Relaxed surfaces of Ta2O3F3 (I213)

Miller indices refer to the conventional cell with roughly a = 7.9 Å. A slab's termination, or an adsorbate's site, needn't be the most stable one. Unless it was free, the lattice is the bulk crystal's, which may come from another functional.

A (301) slab (30 F, 30 O and 20 Ta atoms, net moment 1.6 μB), relaxed in r2SCAN with the first 32 atoms held:
80
Lattice="7.9227 0 0 3.9613 12.5269 0 0 0 26.9155" pbc="T T F"
O 3.96 5.637 11.259
F 7.869 5.637 11.259
O 3.961 11.9 11.26
O 7.923 11.901 11.258
Ta 4.063 1.188 11.757
Ta 7.821 1.124 11.949
F 1.981 1.303 11.902
O 5.942 1.252 11.885
F 7.923 3.149 12.461
O 3.962 9.395 12.511
F 7.976 9.395 12.511
F 3.961 3.115 12.562
O 1.981 5.012 13.138
F 5.942 4.96 13.121
Ta 3.86 5.139 13.073
Ta 8.024 5.075 13.266
F 3.908 0.626 13.764
O 7.922 0.626 13.764
O 3.961 6.89 13.763
O 7.923 6.889 13.765
Ta 4.063 8.705 14.262
O 5.942 8.768 14.39
F 9.903 8.819 14.407
Ta 7.821 8.64 14.455
F 4.015 4.384 15.017
O 7.924 4.384 15.017
F 7.923 10.665 14.966
F 3.961 10.631 15.067
O 5.942 0.001 15.643
Ta 7.821 0.129 15.579
F 5.942 12.476 15.626
Ta 4.063 0.064 15.772
F 8.106 2.359 6.393
F 3.72 1.808 6.684
O 7.826 7.16 7.553
F 4.171 7.133 7.798
O 5.946 2.557 8.121
Ta 7.806 2.762 8.168
Ta 4.051 2.655 8.305
F 1.931 2.643 8.367
O 7.848 4.521 8.525
O 3.956 4.491 8.581
O 8.034 10.673 8.758
F 3.712 10.435 8.887
Ta 7.938 6.423 9.085
O 9.875 6.305 9.331
Ta 3.793 6.227 9.383
F 5.938 6.297 9.527
F 7.91 1.842 9.924
O 3.982 1.869 9.99
F 3.922 8.101 10.197
F 7.923 8.131 10.185
Ta 7.888 10.184 10.393
O 5.942 10.023 10.562
Ta 4.109 10.104 10.693
F 9.892 9.938 10.761
F 3.8 8.127 16.23
O 8.013 8.199 16.224
O 3.965 1.821 16.343
O 7.961 1.866 16.321
Ta 8.086 3.691 16.841
F 5.945 3.83 16.764
O 2.001 3.777 16.955
Ta 3.939 3.628 17.146
O 7.864 11.664 17.403
F 4.009 5.694 17.452
F 7.941 5.716 17.458
F 4.053 11.649 17.467
O 5.957 7.68 18.04
Ta 7.825 7.745 18.092
F 9.899 7.418 18.221
Ta 4.055 7.737 18.214
F 7.693 3.393 18.66
O 4.071 3.213 18.804
Ta 8.038 10.419 18.882
O 9.914 10.474 18.929
Ta 3.891 10.283 18.972
F 5.96 10.636 19.145
O 7.887 8.696 19.737
O 4.028 8.621 19.885

A (310) slab (30 F, 30 O and 20 Ta atoms, net moment 2.6 μB), relaxed in r2SCAN with the first 32 atoms held:
80
Lattice="7.9227 0 0 -3.9613 12.5269 0 0 0 26.8515" pbc="T T F"
F -0.053 4.384 11.208
O 3.96 4.384 11.208
F 3.961 10.597 11.191
F 0 10.699 11.225
Ta 3.86 6.199 11.706
O 1.981 6.264 11.834
Ta 0.102 6.392 11.77
F 5.942 6.247 11.885
O 0 1.878 12.461
O 3.961 1.88 12.461
O 0.001 8.142 12.461
F 4.015 8.142 12.461
F -1.981 10.038 13.037
O 1.981 10.021 13.088
Ta 0.102 9.893 13.152
Ta 3.86 10.086 13.216
F 0 5.586 13.697
F 3.961 5.688 13.731
F -0.053 11.901 13.714
O 3.96 11.901 13.714
Ta -0.102 1.188 14.212
O 5.942 1.253 14.339
Ta 4.063 1.381 14.276
F 1.981 1.236 14.391
F 0.053 3.132 14.966
O 3.962 3.132 14.966
O 0 9.394 14.966
O 3.961 9.396 14.967
F 1.981 5.028 15.542
O 5.942 5.01 15.594
Ta 4.063 4.882 15.657
Ta -0.102 5.075 15.721
F 0.29 6.994 6.683
O 3.782 6.498 6.946
O 3.977 12.257 7.374
O -0.002 12.249 7.488
Ta 4.017 7.593 8.231
O -1.976 7.785 8.167
F 3.819 9.61 8.158
Ta -0.124 7.782 8.302
O 0.085 9.582 8.444
F 1.993 7.808 8.548
F 4.221 2.885 8.851
F -0.243 3.241 8.931
Ta 4.032 11.561 8.924
Ta -0.12 11.449 8.986
O -2.014 11.3 9.21
F 1.995 11.303 9.311
O -0.049 0.656 9.976
O 4.029 6.777 9.958
O -0.052 6.851 9.957
F 4.024 0.589 10.153
O 1.974 2.529 10.531
Ta 0.079 2.375 10.557
Ta 3.855 2.599 10.654
F 5.942 2.488 10.787
F 3.894 0.512 16.13
F 0.06 0.599 16.172
O -0.016 6.911 16.241
F 3.937 6.873 16.178
F 1.981 8.885 16.69
Ta -0.108 8.712 16.786
O -1.984 8.807 16.916
Ta 4.049 9.038 16.876
O 3.966 4.16 17.409
O 0.012 4.258 17.388
F 0.007 10.725 17.42
O 3.987 10.778 17.423
F 2.003 12.508 18.049
O 1.994 0.14 18.231
Ta 0.134 0.168 18.176
Ta 3.895 0.245 18.177
F 3.724 8.158 18.509
F 0.244 8.378 18.606
Ta 0.09 2.884 18.72
Ta 3.849 2.859 18.83
O 1.961 2.859 19.014
F 5.967 3.053 19.119
O 4.138 1.127 19.778
F -0.115 0.91 19.943

A (100) slab (18 F, 18 O and 12 Ta atoms, net moment 1.2 μB), relaxed in r2SCAN:
48
Lattice="7.9227 0 0 0 7.9227 0 0 0 26.784" pbc="T T F"
O 0.071 3.953 7.521
F 3.819 3.676 7.698
O 2.165 0.114 8.379
F 5.514 0.161 9.035
Ta 0.025 4.131 9.214
O 3.866 5.924 9.352
O 0.263 6.071 9.386
F 0.21 1.943 9.532
O 6.007 4.003 9.512
Ta 4.15 4.052 9.504
Ta 3.685 7.794 9.549
Ta 0.688 7.881 9.508
F 1.997 3.896 9.596
F 3.836 1.983 9.674
F 7.815 0.047 11.392
O 3.923 4.041 11.446
O 3.93 7.802 11.444
F 0.099 3.967 11.487
Ta 3.86 0.071 13.279
O 3.964 1.955 13.34
Ta 4.061 3.842 13.288
F 7.903 5.936 13.262
O 7.92 1.955 13.444
O 5.942 3.918 13.392
F 1.981 3.964 13.392
O 1.981 7.916 13.392
F 5.942 7.88 13.392
Ta 0.101 0.071 13.505
Ta 7.823 3.842 13.496
F 3.981 5.936 13.522
O 0.038 4.041 15.338
F 3.863 3.967 15.297
O 0.031 7.802 15.34
F 4.069 0.047 15.392
F 0.125 1.983 17.11
F 1.964 3.896 17.188
Ta 0.276 7.794 17.236
F 3.751 1.943 17.252
O 5.877 4.003 17.272
Ta 7.734 4.052 17.28
Ta 3.273 7.881 17.276
O 0.095 5.924 17.432
O 3.698 6.071 17.398
Ta 3.936 4.131 17.57
F 6.37 0.161 17.749
O 1.797 0.114 18.405
F 0.143 3.676 19.086
O 3.89 3.953 19.263

A (110) slab (12 F, 12 O and 8 Ta atoms, net moment 3.7 μB), relaxed in r2SCAN with the first 12 atoms held:
32
Lattice="6.8612 0 0 -2.2871 6.4688 0 0 0 26.0666" pbc="T T F"
Ta -0.059 4.769 11.47
Ta 4.515 1.783 11.614
O -1.144 3.235 11.613
F 1.174 6.447 11.652
F 5.749 0.787 12.977
O 3.431 2.427 13.014
F -1.113 5.704 13.014
F 1.113 4.065 13.052
F 1.113 1.639 14.377
Ta 2.463 3.234 14.415
O 3.431 4.851 14.416
Ta 4.515 6.386 14.559
F -1.868 5.892 7.032
O 1.122 1.593 8.65
Ta -2.134 6.43 8.802
F 3.465 4.752 8.859
Ta 2.208 3.079 9.061
O 3.58 2.268 10.057
O 1.078 4.118 10.083
O -1.172 5.67 10.276
F 5.813 0.716 10.357
F 1.068 4.042 15.565
O -1.141 5.717 15.718
O 5.731 0.807 15.851
O 3.266 2.448 15.909
F 5.584 3.292 16.871
Ta 4.456 1.49 17.02
O 1.133 6.465 17.213
Ta -0.176 4.975 17.354
F 0.989 3.809 18.263
O -1.227 5.583 18.558
F 4.793 1.785 18.812
